Relaxed point defects in Sc3InS6 (R3)

Each is one defect in a periodic cell, named by the atoms that it adds and removes. Nearby atoms may have rearranged, and its site needn't be the most stable one. Unless it was free, the lattice is the bulk crystal's, which may come from another functional.

S in place of one Sc atom (In5S31Sc14, charge -5), relaxed in r2SCAN:
50
Lattice="0 -7.4999 -5.8754 9.7427 -5.625 0 -3.2476 -9.3749 5.8754" pbc="T T T"
In 6.428 -11.375 -5.457
S 5.165 -13.336 -4.193
S 2.341 -11.411 -4.186
S 5.455 -9.176 -4.224
S 2.167 -7.73 -4.183
S 8.616 -14.784 -4.113
S 8.015 -11.37 -3.315
Sc 3.343 -9.405 -2.865
Sc -0.015 -3.867 -2.882
Sc 6.527 -15.04 -2.817
Sc 0.082 -7.422 -2.765
Sc 3.275 -13.196 -2.497
Sc 6.516 -7.459 -2.478
S 1.071 -16.782 -1.306
S -1.926 -15.034 -1.326
S 1.074 -13.241 -1.265
S 4.36 -11.201 -1.255
S 1.251 -9.424 -1.299
S 1.023 -5.565 -1.262
S 7.532 -16.81 -1.213
S 4.459 -15.037 -1.237
S 4.296 -7.653 -1.203
S 7.55 -13.343 -1.087
S 7.699 -9.238 -1.076
Sc 3.263 -16.932 -0.022
Sc 0.06 -11.266 -0.014
Sc 6.588 -11.267 0.015
Sc 3.206 -5.683 -0.034
In 3.258 -9.431 0.542
In -0.054 -15.112 0.553
In 6.52 -15.031 0.64
In 0.038 -3.522 0.556
S 6.288 -20.637 1.172
S 2.298 -15.12 1.64
S 5.233 -16.987 1.674
S 5.475 -12.952 1.711
S -0.974 -12.948 1.657
S 2.017 -11.329 1.692
S -0.887 -9.522 1.693
S 5.554 -9.542 1.716
S 2.18 -7.379 1.664
S -1.186 -5.617 1.697
Sc 3.278 -13.216 3.028
Sc -0.008 -7.482 3.01
Sc -0.09 -11.292 3.442
Sc 6.564 -11.318 3.437
S 4.3 -14.893 4.507
S 1.122 -13.213 4.541
S -2.243 -11.408 4.561
S 4.286 -11.338 4.584

S in place of one Sc atom (In5S31Sc14, charge +2, atomic moments summing to 0.7 μB), loosely relaxed in r2SCAN:
50
Lattice="0 -7.4999 -5.8754 9.7427 -5.625 0 -3.2476 -9.3749 5.8754" pbc="T T T"
In 6.524 -11.201 -5.297
S 8.879 -11.361 -4.281
S 5.411 -9.118 -4.29
S 8.716 -14.827 -4.206
S 5.271 -13.143 -4.221
S 2.298 -11.393 -4.197
S 1.951 -7.642 -4.164
Sc 6.498 -14.977 -2.924
Sc 9.684 -9.385 -2.855
Sc 3.277 -9.432 -2.849
Sc 3.297 -13.142 -2.553
Sc -0.012 -7.504 -2.438
Sc 6.499 -7.476 -2.432
S 7.493 -16.737 -1.312
S 4.494 -14.993 -1.289
S 7.492 -13.244 -1.271
S 1.209 -9.404 -1.259
S 7.701 -9.381 -1.278
S 4.249 -7.623 -1.299
S 1.029 -5.495 -1.269
S 4.213 -11.164 -1.241
S 0.84 -16.647 -1.142
S -1.855 -14.866 -1.13
S 1.028 -13.421 -1.141
Sc 6.484 -11.24 -0.052
Sc 3.35 -16.825 -0.012
Sc -0.1 -11.142 -0.008
Sc 3.263 -5.661 -0.032
Sc -0.014 -0.1 -0.026
In 6.508 -14.961 0.583
In 3.198 -9.357 0.598
In -0.017 -3.816 0.612
In -0.003 -15.009 1.17
S 1.941 -11.372 1.605
S 5.534 -9.476 1.64
S 5.239 -16.907 1.688
S 2.387 -15.099 1.707
S -1.116 -12.88 1.688
S 5.456 -12.928 1.685
S -0.98 -9.519 1.722
S 2.24 -7.309 1.692
S -1.315 -5.685 1.687
Sc 3.275 -13.072 3.023
Sc 6.467 -11.187 3.322
Sc -0.016 -11.279 3.376
S 0.001 -7.461 3.717
S 4.305 -14.84 4.605
S 1.232 -13.11 4.602
S -2.226 -11.397 4.615
S 4.265 -11.326 4.607

S in place of one Sc atom (In5S31Sc14, charge -2, atomic moments summing to 0.7 μB), relaxed in r2SCAN:
50
Lattice="0 -7.4999 -5.8754 9.7427 -5.625 0 -3.2476 -9.3749 5.8754" pbc="T T T"
In 6.271 -11.365 -5.496
S 5.167 -13.293 -4.21
S 2.321 -11.419 -4.191
S 5.444 -9.215 -4.214
S 2.126 -7.668 -4.191
S 8.633 -14.784 -4.122
S 7.991 -11.288 -3.526
Sc 3.282 -9.413 -2.866
Sc 0.065 -3.831 -2.863
Sc 6.548 -15.035 -2.842
Sc 0.1 -7.564 -2.638
Sc 3.273 -13.178 -2.479
Sc 6.534 -7.432 -2.41
S 1.085 -16.775 -1.304
S -1.912 -15.034 -1.336
S 1.081 -13.254 -1.253
S 4.338 -11.176 -1.268
S 1.255 -9.417 -1.271
S 7.522 -16.79 -1.196
S 4.491 -15.038 -1.222
S 7.55 -13.286 -1.195
S 4.28 -7.67 -1.217
S 0.959 -5.598 -1.248
S 7.708 -9.264 -1.103
Sc 3.169 -5.691 -0.054
Sc 3.28 -16.933 -0.029
Sc 0.057 -11.281 -0.014
Sc 6.565 -11.244 0.005
In 0.004 -15.089 0.513
In 6.507 -15.039 0.628
In 3.3 -9.424 0.583
In 0.024 -3.547 0.566
S 6.354 -20.722 1.166
S 5.24 -16.981 1.704
S 2.32 -15.166 1.661
S -0.941 -12.966 1.678
S 5.49 -12.953 1.693
S 2.02 -11.317 1.695
S 5.568 -9.553 1.75
S -0.911 -9.505 1.665
S 2.215 -7.368 1.68
S -1.198 -5.614 1.693
Sc 3.275 -13.196 2.988
Sc 0.012 -7.465 2.988
Sc -0.093 -11.25 3.426
Sc 6.589 -11.319 3.451
S 1.134 -13.209 4.526
S 4.245 -14.848 4.62
S -2.241 -11.432 4.568
S 4.29 -11.441 4.661

S in place of one In atom (In4S31Sc15, charge +1), loosely relaxed in r2SCAN:
50
Lattice="0 -7.4999 -5.8754 9.7427 -5.625 0 -3.2476 -9.3749 5.8754" pbc="T T T"
In 6.495 -11.266 -5.258
S 8.79 -14.762 -4.181
S 5.246 -13.2 -4.163
S 2.334 -11.354 -4.17
S 8.807 -11.366 -4.183
S 5.457 -9.184 -4.16
S 2.08 -7.364 -4.179
Sc 6.522 -15.009 -2.848
Sc 3.291 -9.389 -2.837
Sc 9.668 -9.384 -2.824
Sc 3.245 -13.138 -2.425
Sc 6.487 -7.565 -2.377
Sc -0.039 -7.449 -2.404
S 1.014 -16.778 -1.26
S -2.058 -15.008 -1.307
S 1.033 -13.266 -1.27
S 1.246 -9.339 -1.271
S 7.527 -16.769 -1.214
S 4.486 -15.016 -1.212
S 7.506 -13.258 -1.215
S 4.267 -11.109 -1.234
S 7.725 -9.392 -1.214
S 4.248 -7.61 -1.234
S 1.019 -5.467 -1.248
Sc 3.185 -16.895 -0.067
Sc 0.089 -11.273 -0.11
Sc 6.48 -11.274 0.008
Sc 3.254 -5.623 0.019
In 6.503 -15.023 0.626
In 3.259 -9.356 0.631
In 0.025 -3.751 0.643
S 0.014 -14.938 0.942
S 5.14 -16.906 1.717
S 2.03 -15.089 1.693
S -0.887 -13.192 1.683
S 5.423 -12.955 1.69
S 1.994 -11.323 1.678
S -0.941 -9.638 1.698
S 5.574 -9.491 1.703
S 2.192 -7.304 1.697
S -1.257 -5.701 1.695
Sc 3.261 -13.065 3.06
Sc -0.015 -7.523 3.056
Sc 6.51 -11.256 3.433
Sc 0.086 -11.211 3.481
S 4.248 -14.874 4.594
S 1.238 -13.143 4.647
S -2.221 -11.394 4.609
S 4.255 -11.369 4.653
Sc -3.208 -9.332 5.781

Sc in place of one S atom (In5S29Sc16, charge +3), loosely relaxed in r2SCAN:
50
Lattice="0 -7.4999 -5.8754 9.7427 -5.625 0 -3.2476 -9.3749 5.8754" pbc="T T T"
In 7.167 -11.403 -4.506
S 8.65 -14.773 -4.105
S 5.22 -13.169 -4.13
S 2.258 -11.439 -4.11
S 5.535 -9.284 -4.117
S 1.854 -7.488 -4.14
Sc 6.371 -15.022 -2.893
Sc 3.279 -9.395 -2.947
Sc 3.221 -13.198 -2.395
Sc 6.395 -7.531 -2.355
Sc 0.065 -3.639 -2.416
Sc 0.056 -7.641 -2.295
S 7.499 -16.925 -1.275
S 7.472 -13.3 -1.29
S 4.187 -11.135 -1.264
S 1.225 -9.504 -1.254
S 4.148 -7.642 -1.25
S 4.399 -18.864 -1.204
S 0.945 -16.767 -1.193
S 4.474 -15.113 -1.183
S -2.219 -14.953 -1.184
S 0.935 -13.336 -1.165
S 0.962 -5.56 -1.186
S 7.717 -9.348 -1.12
S 1.146 -2.01 -1.028
Sc 6.415 -11.295 -0.172
Sc 3.151 -16.965 0.023
Sc 0.029 -11.279 0.025
Sc 9.671 -5.745 -0.043
Sc 3.281 -5.58 -0.007
Sc 6.493 -18.669 0.199
In 6.456 -14.941 0.608
In 3.188 -9.392 0.601
In 0.067 -15.067 0.681
In -0.057 -3.792 0.843
S 5.275 -12.951 1.571
S 5.534 -9.5 1.597
S -1.296 -5.837 1.598
S 2.349 -15.191 1.747
S -1.203 -13.034 1.734
S 1.959 -11.361 1.744
S -1.016 -9.55 1.717
S 2.178 -7.337 1.723
S 5.304 -17.054 1.75
Sc 6.415 -11.331 3.042
Sc 0.003 -7.535 3.013
Sc 3.171 -13.202 3.15
Sc 0.047 -11.278 3.457
S 1.182 -13.109 4.635
S 4.238 -14.92 4.676

Sc in place of one S atom (In5S29Sc16, charge +5), loosely relaxed in r2SCAN:
50
Lattice="0 -7.4999 -5.8754 9.7427 -5.625 0 -3.2476 -9.3749 5.8754" pbc="T T T"
In 6.436 -11.177 -5.231
S 8.707 -11.487 -4.152
S 2.17 -11.338 -4.17
S 5.374 -9.132 -4.181
S 8.679 -15.033 -4.065
S 5.092 -13.046 -4.13
S 1.866 -7.673 -4.146
Sc 6.344 -14.781 -2.997
Sc 0.187 -11.269 -2.796
Sc 3.283 -9.342 -2.813
Sc 6.442 -7.468 -2.465
Sc -0.088 -7.518 -2.416
Sc 3.25 -13.178 -2.342
S 7.596 -9.526 -1.45
S 1.011 -5.503 -1.352
S 4.561 -15.079 -1.256
S -2.043 -14.933 -1.168
S 0.928 -13.079 -1.228
S 1.046 -9.494 -1.229
S 4.206 -7.662 -1.157
S 4.255 -18.903 -1.139
S 0.917 -16.628 -1.113
S 7.48 -13.407 -1.121
S 4.144 -11.102 -1.12
Sc 6.419 -11.273 -0.077
Sc 3.204 -16.858 -0.04
Sc 3.159 -5.682 -0.026
In -0.168 -3.776 0.094
Sc 0.369 -11.236 0.478
In -0.088 -15.113 0.839
In 6.41 -14.886 0.827
In 3.435 -9.297 0.803
S 5.206 -16.918 1.633
S 2.288 -15.086 1.702
S -1 -12.911 1.705
S 5.276 -12.88 1.679
S 2.161 -7.3 1.746
S -1 -9.538 1.784
S 5.722 -9.504 1.798
S -1.241 -5.556 1.838
S 2.103 -11.094 2.092
Sc 6.455 -18.787 2.786
Sc -0.037 -7.531 3.054
Sc 3.138 -13.195 3.168
Sc 6.308 -11.477 3.389
Sc -0.069 -11.202 3.688
S -2.435 -11.334 4.516
S 4.172 -14.93 4.729
S 1.135 -13.13 4.738
Sc 6.458 -14.955 5.827

Sc in place of one S atom (In5S29Sc16, charge -1), relaxed in r2SCAN:
50
Lattice="0 -7.4999 -5.8754 9.7427 -5.625 0 -3.2476 -9.3749 5.8754" pbc="T T T"
Sc 9.699 -13.103 -5.857
In 6.496 -11.18 -5.255
S 5.182 -13.086 -4.189
S 2.26 -11.324 -4.189
S 8.806 -11.337 -4.179
S 5.391 -9.148 -4.184
S 1.878 -7.669 -4.151
S 8.604 -14.848 -4.113
Sc 6.358 -14.843 -2.878
Sc 9.71 -9.312 -2.873
Sc 3.201 -9.361 -2.847
Sc -0.044 -7.475 -2.465
Sc 6.523 -7.519 -2.468
Sc 3.191 -13.051 -2.448
S 4.341 -15.044 -1.4
S 7.496 -13.173 -1.276
Sc -1.506 -12.374 -1.277
S 1.002 -5.455 -1.287
S 4.262 -18.894 -1.175
S -2.11 -14.898 -1.186
S 0.976 -13.045 -1.191
S 4.242 -11.067 -1.218
S 7.684 -9.419 -1.233
S 1.242 -9.252 -1.205
S 4.267 -7.545 -1.245
S 0.956 -16.681 -1.121
Sc 3.264 -16.839 -0.031
Sc 6.43 -11.302 0.008
Sc 3.195 -5.571 -0.027
In 6.912 -15.502 0.169
Sc 0.462 -11.013 0.318
In -0.054 -3.715 0.562
In 3.388 -9.224 0.657
In -0.032 -15.036 0.881
S 5.325 -13.206 1.411
S -1.175 -12.706 1.467
S 5.223 -16.951 1.68
S 2.398 -15.124 1.695
S 2.149 -7.222 1.679
S 5.622 -9.53 1.811
S -0.853 -9.361 1.813
S 2.184 -11.147 1.995
S -1.328 -5.552 1.993
Sc 3.189 -13.226 3.031
Sc 6.126 -11.76 3.122
Sc 0.086 -7.437 3.143
Sc -0.02 -11.123 3.508
S 1.165 -13.107 4.596
S 4.236 -14.888 4.685
S -2.279 -11.313 4.65

Sc in place of one S atom (In5S29Sc16, charge +4, atomic moments summing to 0.7 μB), loosely relaxed in r2SCAN:
50
Lattice="0 -7.4999 -5.8754 9.7427 -5.625 0 -3.2476 -9.3749 5.8754" pbc="T T T"
In 6.437 -11.173 -5.227
S 8.716 -11.452 -4.159
S 5.373 -9.132 -4.17
S 8.627 -14.926 -4.055
S 5.138 -13.074 -4.138
S 2.324 -11.355 -4.135
S 1.866 -7.682 -4.138
Sc 6.354 -14.779 -2.951
Sc 0.177 -11.269 -2.934
Sc 3.272 -9.358 -2.789
Sc 6.437 -7.478 -2.455
Sc 3.257 -13.128 -2.36
Sc -0.102 -7.523 -2.417
S 7.609 -9.512 -1.429
S 1.037 -5.51 -1.368
S 0.919 -13.082 -1.28
S 1.042 -9.499 -1.273
S 4.544 -15.059 -1.227
S 4.226 -18.897 -1.144
S 0.92 -16.648 -1.122
S -2.044 -14.971 -1.148
S 7.473 -13.378 -1.09
S 4.162 -11.09 -1.082
S 4.222 -7.66 -1.138
Sc 3.196 -16.851 -0.029
Sc 6.445 -11.254 -0.038
Sc 3.165 -5.67 -0.012
In -0.127 -3.774 0.113
Sc 0.362 -11.247 0.404
In -0.115 -15.12 0.821
In 6.405 -14.884 0.834
In 3.447 -9.295 0.82
S 5.203 -16.919 1.64
S 2.258 -15.093 1.707
S -1.016 -12.903 1.674
S 5.254 -12.888 1.687
S 2.169 -7.302 1.75
S -0.99 -9.543 1.752
S 5.712 -9.508 1.853
S -1.32 -5.643 1.858
S 2.089 -11.119 2.043
Sc 6.46 -18.782 2.811
Sc -0.05 -7.529 3.057
Sc 3.118 -13.194 3.162
Sc 6.307 -11.515 3.406
Sc -0.068 -11.202 3.649
S -2.416 -11.314 4.505
S 4.176 -14.916 4.711
S 1.129 -13.122 4.729
Sc 6.441 -14.983 5.856

Sc in place of one S atom (In5S29Sc16, charge +2, atomic moments summing to 0.7 μB), loosely relaxed in r2SCAN:
50
Lattice="0 -7.4999 -5.8754 9.7427 -5.625 0 -3.2476 -9.3749 5.8754" pbc="T T T"
In 7.158 -11.406 -4.49
S 8.656 -14.795 -4.101
S 5.221 -13.175 -4.135
S 2.26 -11.425 -4.124
S 5.524 -9.286 -4.12
S 1.854 -7.493 -4.144
Sc 6.379 -15.028 -2.872
Sc 3.276 -9.393 -2.93
Sc 0.05 -3.659 -2.515
Sc 3.22 -13.187 -2.408
Sc 6.422 -7.536 -2.37
Sc 0.054 -7.645 -2.3
S 7.473 -13.274 -1.292
S 4.199 -11.136 -1.268
S 4.165 -7.639 -1.252
S 4.356 -18.876 -1.192
S 7.47 -16.883 -1.22
S 0.97 -16.764 -1.199
S 4.455 -15.093 -1.201
S -2.205 -15.008 -1.196
S 0.935 -13.326 -1.177
S 1.221 -9.502 -1.24
S 7.714 -9.38 -1.155
S 0.969 -5.56 -1.207
Sc 6.408 -11.291 -0.111
Sc 9.671 -5.772 -0.054
Sc 3.181 -16.964 0.031
Sc -0.011 -11.298 0.041
Sc 3.281 -5.582 -0.013
Sc 6.47 -18.775 0.253
In 6.446 -14.938 0.609
In 3.191 -9.383 0.61
In 0.073 -15.071 0.666
In -0.049 -3.804 0.788
S 5.302 -12.936 1.603
S 5.533 -9.487 1.606
S -1.295 -5.807 1.635
S 5.291 -17.005 1.736
S 2.345 -15.186 1.746
S -1.134 -13.028 1.736
S 1.969 -11.339 1.739
S -1.014 -9.54 1.727
S 2.166 -7.321 1.709
Sc -0.015 -7.532 3.017
Sc 3.186 -13.19 3.147
Sc 6.42 -11.287 3.147
Sc 0.043 -11.277 3.451
S 1.174 -13.12 4.616
S 4.239 -14.931 4.661
S -2.121 -11.392 4.801

In in place of one S atom (In6S29Sc15, charge +1), loosely relaxed in r2SCAN:
50
Lattice="0 -7.4999 -5.8754 9.7427 -5.625 0 -3.2476 -9.3749 5.8754" pbc="T T T"
In 6.429 -11.481 -4.949
S 8.656 -14.703 -4.164
S 5.031 -13.421 -4.172
S 5.392 -9.086 -4.167
S 2.255 -11.385 -4.148
S 1.88 -7.469 -4.146
Sc 3.264 -9.344 -2.904
Sc 6.424 -15.02 -2.823
Sc 0.143 -3.557 -2.639
Sc 3.176 -13.168 -2.427
Sc 6.433 -7.486 -2.433
Sc 0.066 -7.619 -2.326
S 4.35 -18.729 -1.314
S 7.491 -13.22 -1.309
S 4.263 -11.121 -1.311
S 0.953 -5.516 -1.274
S 7.513 -16.761 -1.244
S 1.003 -16.718 -1.226
S -2.107 -14.999 -1.196
S 4.46 -14.992 -1.185
S 0.926 -13.265 -1.233
S 1.241 -9.447 -1.232
S 7.774 -9.331 -1.226
S 4.191 -7.611 -1.233
Sc 6.466 -11.232 -0.104
Sc 0.052 -0.183 -0.118
Sc 3.195 -16.845 0.019
Sc -0.013 -11.27 0.019
Sc 3.187 -5.591 -0.038
In 0.021 -14.98 0.629
In 6.502 -14.984 0.592
In 3.26 -9.347 0.604
In 5.778 -19.612 0.694
In -0.062 -3.748 0.732
S 5.464 -12.911 1.644
S 5.591 -9.478 1.624
S -1.273 -5.732 1.644
S 5.251 -16.964 1.705
S 2.317 -15.078 1.726
S -1.002 -12.904 1.746
S 2.055 -11.322 1.706
S -0.962 -9.531 1.732
S 2.102 -7.327 1.682
Sc -0.022 -7.535 2.998
Sc 3.32 -13.16 3.055
Sc 6.523 -11.199 3.299
Sc 0.168 -11.284 3.428
S 4.389 -14.929 4.523
S 1.324 -13.14 4.701
S -1.992 -11.411 4.798

In in place of one S atom (In6S29Sc15, charge +3), loosely relaxed in r2SCAN:
50
Lattice="0 -7.4999 -5.8754 9.7427 -5.625 0 -3.2476 -9.3749 5.8754" pbc="T T T"
Sc 9.716 -13.129 -5.85
In 6.524 -11.204 -5.234
S 5.193 -13.097 -4.153
S 5.474 -9.147 -4.17
S 1.971 -7.539 -4.16
S 8.699 -14.831 -4.105
S 2.276 -11.395 -4.103
S 8.825 -11.329 -4.14
Sc 6.41 -14.874 -3.012
Sc 3.246 -9.357 -2.879
Sc 0.004 -3.777 -2.692
Sc 3.212 -13.132 -2.371
Sc 0.019 -7.504 -2.417
Sc 6.446 -7.489 -2.404
S 4.58 -15.095 -1.263
S 4.342 -18.857 -1.199
S 0.999 -16.698 -1.227
S -2.079 -14.965 -1.244
S 7.505 -13.365 -1.227
S 0.939 -13.231 -1.197
S 4.231 -11.09 -1.232
S 1.243 -9.357 -1.214
S 7.722 -9.314 -1.201
S 4.241 -7.595 -1.218
S 0.975 -5.515 -1.16
In 7.033 -17.94 -0.185
Sc 6.506 -11.229 -0.187
Sc 3.223 -16.857 -0.024
Sc 3.212 -5.597 0.009
Sc 0.306 -11.193 0.149
In 0.057 -15.05 0.63
In 3.331 -9.309 0.625
In 6.451 -14.812 0.7
In -0.006 -3.758 0.69
S 5.184 -12.877 1.501
S 5.339 -16.94 1.665
S 2.362 -15.12 1.71
S -0.988 -9.535 1.701
S 5.65 -9.503 1.687
S 2.228 -7.299 1.748
S -1.315 -5.757 1.65
S -1.018 -12.966 1.758
S 2.048 -11.197 1.863
Sc 0.006 -7.478 2.99
Sc 3.17 -13.156 3.11
Sc 6.37 -11.494 3.109
Sc -0.045 -11.204 3.543
S 4.255 -14.858 4.655
S 1.201 -13.08 4.685
S -2.249 -11.366 4.715

In in place of one S atom (In6S29Sc15, charge +5), relaxed in r2SCAN:
50
Lattice="0 -7.4999 -5.8754 9.7427 -5.625 0 -3.2476 -9.3749 5.8754" pbc="T T T"
Sc 9.699 -13.193 -5.814
In 6.36 -11.21 -5.277
S 5.158 -13.077 -4.156
S 5.491 -9.102 -4.212
S 1.963 -7.459 -4.162
S 8.741 -14.826 -4.062
S 2.326 -11.386 -4.107
S 8.675 -11.328 -4.059
Sc 6.414 -14.82 -3.07
Sc 3.271 -9.318 -2.92
Sc 0.024 -3.685 -2.514
Sc 3.224 -13.121 -2.353
Sc 0.089 -7.523 -2.355
Sc 6.457 -7.465 -2.408
S 4.403 -18.76 -1.271
S 4.65 -15.097 -1.274
S -2.151 -14.943 -1.278
S 7.537 -13.359 -1.262
S 4.25 -11.057 -1.258
S 0.988 -16.661 -1.229
S 0.922 -13.221 -1.209
S 1.291 -9.362 -1.216
S 4.257 -7.575 -1.246
S 7.737 -9.22 -1.121
S 0.982 -5.49 -1.14
Sc 6.529 -11.225 -0.254
Sc 3.222 -16.785 -0.055
Sc 3.218 -5.607 -0.002
Sc 0.364 -11.18 0.156
In 6.403 -18.977 0.306
In 0.097 -15.006 0.65
In 3.369 -9.296 0.598
In 6.486 -14.811 0.688
In 0.038 -3.762 0.786
S 5.186 -12.872 1.44
S 5.398 -16.947 1.626
S -1.129 -12.91 1.596
S -1.286 -5.76 1.608
S 2.396 -15.1 1.689
S -0.956 -9.514 1.677
S 5.688 -9.475 1.658
S 2.259 -7.304 1.75
S 2.076 -11.192 1.878
Sc 0.058 -7.456 2.942
Sc 6.377 -11.48 2.979
Sc 3.184 -13.174 3.072
Sc 0.001 -11.149 3.519
S 1.199 -13.079 4.638
S 4.253 -14.814 4.681
S -2.161 -11.331 4.767

In in place of one S atom (In6S29Sc15, charge -1), loosely relaxed in r2SCAN:
50
Lattice="0 -7.4999 -5.8754 9.7427 -5.625 0 -3.2476 -9.3749 5.8754" pbc="T T T"
Sc 9.719 -13.128 -5.863
In 6.5 -11.233 -5.226
S 5.209 -13.171 -4.183
S 8.819 -11.352 -4.19
S 2.258 -11.346 -4.187
S 5.388 -9.194 -4.17
S 1.955 -7.537 -4.16
S 8.639 -14.854 -4.089
Sc 3.197 -9.36 -2.857
Sc 9.728 -9.324 -2.859
Sc 6.361 -14.97 -2.79
Sc 3.215 -13.108 -2.466
Sc -0.031 -7.463 -2.451
Sc 6.499 -7.54 -2.461
S 7.475 -13.112 -1.375
S 4.278 -15.056 -1.346
S 1.013 -5.453 -1.261
S 4.295 -18.936 -1.158
S -2.058 -14.977 -1.222
S 1.04 -13.237 -1.187
In -1.913 -11.551 -1.153
S 4.201 -11.096 -1.241
S 7.704 -9.384 -1.217
S 1.239 -9.284 -1.231
S 4.249 -7.587 -1.242
S 0.962 -16.709 -1.13
Sc 3.254 -16.884 -0.007
Sc 6.45 -11.277 -0.048
Sc 3.215 -5.595 -0.018
Sc 0.53 -11.181 0.207
In 6.65 -15.077 0.46
In 3.379 -9.253 0.637
In -0.062 -3.758 0.618
In -0.023 -14.968 0.66
S 5.328 -13.067 1.501
S -1.089 -12.823 1.619
S 5.175 -16.967 1.724
S 2.286 -15.135 1.735
S 5.6 -9.51 1.743
S 2.157 -7.259 1.663
S -1.292 -5.745 1.669
S -0.766 -9.47 1.762
S 2.201 -11.156 1.994
Sc 3.223 -13.201 3.066
Sc 0.01 -7.501 3.054
Sc 6.302 -11.558 3.209
Sc -0.009 -11.19 3.471
S 1.208 -13.121 4.643
S 4.251 -14.91 4.673
S -2.261 -11.349 4.665

In in place of one S atom (In6S29Sc15, charge +2, atomic moments summing to 0.7 μB), loosely relaxed in r2SCAN:
50
Lattice="0 -7.4999 -5.8754 9.7427 -5.625 0 -3.2476 -9.3749 5.8754" pbc="T T T"
In 6.323 -11.422 -5.162
S 8.671 -14.705 -4.15
S 5.096 -13.336 -4.17
S 2.278 -11.391 -4.154
S 5.451 -9.149 -4.168
S 1.882 -7.47 -4.138
Sc 3.27 -9.36 -2.905
Sc 6.447 -15.01 -2.835
Sc 0.135 -3.561 -2.595
Sc 3.189 -13.151 -2.413
Sc 6.456 -7.5 -2.409
Sc 0.079 -7.636 -2.301
S 7.505 -13.225 -1.299
S 4.262 -11.118 -1.295
S 0.954 -5.52 -1.259
S 7.502 -16.766 -1.247
S 0.984 -16.728 -1.207
S -2.147 -14.973 -1.166
S 4.473 -14.994 -1.2
S 0.938 -13.279 -1.211
S 1.258 -9.465 -1.226
S 7.782 -9.323 -1.194
S 4.206 -7.622 -1.246
Sc 6.473 -11.24 -0.103
Sc 0.058 -0.182 -0.098
Sc 3.2 -16.821 0.009
Sc -0.026 -11.271 0.004
Sc 3.178 -5.63 -0.032
In 6.515 -14.982 0.581
In 3.265 -9.364 0.604
In 5.781 -19.581 0.66
In 0.021 -14.987 0.65
In -0.049 -3.75 0.767
S 5.459 -12.922 1.645
S 5.595 -9.47 1.62
S -1.267 -5.741 1.648
S 5.268 -16.97 1.719
S 2.317 -15.117 1.742
S -1.053 -12.925 1.733
S 2.034 -11.334 1.695
S -0.953 -9.519 1.731
S 2.139 -7.332 1.699
Sc 3.303 -13.152 3.014
Sc -0.007 -7.519 3.013
Sc 6.517 -11.195 3.275
Sc 0.141 -11.253 3.404
S 4.319 -11.229 4.544
S 4.338 -14.883 4.603
S 1.279 -13.162 4.649
S -1.99 -11.411 4.808

In in place of one S atom (In6S29Sc15, charge +4, atomic moments summing to 0.6 μB), loosely relaxed in r2SCAN:
50
Lattice="0 -7.4999 -5.8754 9.7427 -5.625 0 -3.2476 -9.3749 5.8754" pbc="T T T"
In 6.438 -11.182 -5.284
S 5.18 -13.056 -4.152
S 8.828 -11.206 -4.214
S 5.476 -9.116 -4.187
S 1.968 -7.504 -4.164
S 8.718 -14.791 -4.091
S 2.296 -11.391 -4.098
Sc 6.415 -14.82 -3.05
Sc 3.256 -9.341 -2.892
Sc 0.019 -3.719 -2.557
Sc 3.217 -13.119 -2.354
Sc 0.064 -7.501 -2.391
Sc 6.449 -7.475 -2.401
S 4.303 -18.809 -1.257
S 4.632 -15.093 -1.263
S 7.528 -13.341 -1.256
S 1.007 -16.689 -1.238
S 0.919 -13.242 -1.216
S 4.242 -11.072 -1.234
S 1.249 -9.363 -1.221
S 4.244 -7.586 -1.227
S 7.728 -9.267 -1.149
S 0.971 -5.506 -1.137
Sc 6.52 -11.231 -0.2
Sc 3.223 -16.809 -0.028
Sc 9.716 -5.664 0.019
Sc 3.216 -5.598 0.006
In 6.622 -18.652 0.129
Sc 0.305 -11.212 0.14
In 0.081 -15.047 0.627
In 3.35 -9.31 0.613
In 6.458 -14.816 0.69
In 0.011 -3.742 0.755
S 5.227 -12.857 1.511
S -1.288 -5.741 1.643
S 5.355 -16.928 1.677
S 2.372 -15.109 1.705
S -1.045 -12.961 1.716
S -0.982 -9.544 1.662
S 5.674 -9.469 1.68
S 2.048 -11.205 1.845
S 2.259 -7.304 1.756
Sc 0.032 -7.488 2.947
Sc 3.186 -13.159 3.08
Sc 6.404 -11.424 3.088
Sc -0.017 -11.185 3.521
S 1.194 -13.09 4.649
S -2.103 -7.54 4.551
S 4.25 -14.832 4.669
S -2.186 -11.357 4.759
